Relaxed crystal structures

ThGeO4 (I41/a), relaxed in r2SCAN+rVV10:
{"group": "I4_1/a", "origin": 2, "cell": {"a": 5.141, "c": 11.504}, "sites": [["Th", "4b", 0, 0.25, 0.625], ["Ge", "4a", 0, 0.25, 0.125], ["O", "16f", 0.149, -0.004, 0.2043]]}

ThTiO4 (I41/a), relaxed in r2SCAN+rVV10:
{"group": "I4_1/a", "origin": 2, "cell": {"a": 5.23, "c": 11.389}, "sites": [["Th", "4b", 0, 0.25, 0.625], ["Ti", "4a", 0, 0.25, 0.125], ["O", "16f", 0.1602, -0.0049, 0.2084]]}

ThTi2O6 (P-31m), relaxed in r2SCAN+rVV10:
{"group": "P-31m", "cell": {"a": 5.102, "c": 4.972}, "sites": [["Th", "1a", 0, 0, 0], ["Ti", "2d", "1/3", "2/3", 0.5], ["O", "6k", 0.3658, 0, 0.2825]]}

ThTiGeO6 (Cm), relaxed in r2SCAN+rVV10:
{"group": "Cm", "cell": {"a": 9.705, "b": 3.804, "c": 7.004, "beta": 119.13}, "sites": [["Th", "2a", 0, 0, 0], ["Ti", "2a", 0.8257, 0, 0.4076], ["Ge", "2a", 0.1748, 0, 0.6031], ["O", "2a", 0.987, 0, 0.3283], ["O", "2a", 0.0302, 0, 0.6977], ["O", "2a", 0.6657, 0, 0.1186], ["O", "2a", 0.3455, 0, 0.8802], ["O", "2a", 0.2832, 0, 0.4299], ["O", "2a", 0.7169, 0, 0.5967]]}
